Relaxed structures: F-43m InAs(110) on Pbcn CaB2O4(001)

2 cells of InAs(110) on 1 of CaB2O4(001), with [1-10] along [010]; the film is strained by −0.7% and −4.5% in the plane and +2.6% along its normal. The learned potential PET-MAD placed the film on the substrate, for up to three pairs of terminations. DFT then relaxed up to 6 Å on each side of the interface, with the rest of the substrate held and the rest of the film rigid, and the same atoms of each slab alone.

The strained slab of F-43m InAs(110) alone (22 As and 22 In atoms), relaxed in r2SCAN+rVV10:
44
Lattice="4.2764 0 0 0 11.6217 0 0 0 35.84" pbc="T T F"
As 3.246 4.845 6.594
As 3.246 10.655 6.595
In 1.108 0.313 7.333
In 1.108 6.124 7.333
In 3.247 3.681 8.981
In 3.247 9.491 8.982
As 1.108 2.179 9.135
As 1.109 7.989 9.135
In 1.109 0.732 11.331
As 3.247 5.045 11.261
In 1.109 6.542 11.331
As 3.247 10.856 11.262
As 1.108 2.179 13.502
In 3.247 3.667 13.502
As 1.108 7.99 13.502
In 3.247 9.477 13.502
In 1.109 0.761 15.711
As 3.247 5.084 15.71
In 1.109 6.572 15.711
As 3.247 10.895 15.71
As 1.108 2.179 17.919
In 3.247 3.667 17.919
As 1.108 7.99 17.919
In 3.247 9.477 17.919
In 1.109 0.761 20.127
As 3.247 5.084 20.127
In 1.109 6.572 20.127
As 3.247 10.895 20.127
As 1.108 2.179 22.335
In 3.247 3.667 22.336
As 1.108 7.99 22.335
In 3.247 9.477 22.336
In 1.11 0.737 24.507
In 1.11 6.548 24.507
As 3.248 5.053 24.566
As 3.248 10.864 24.566
As 1.108 2.182 26.708
As 1.108 7.992 26.708
In 3.247 3.678 26.834
In 3.247 9.489 26.834
In 1.107 0.312 28.499
In 1.107 6.123 28.499
As 3.245 4.836 29.23
As 3.245 10.647 29.23
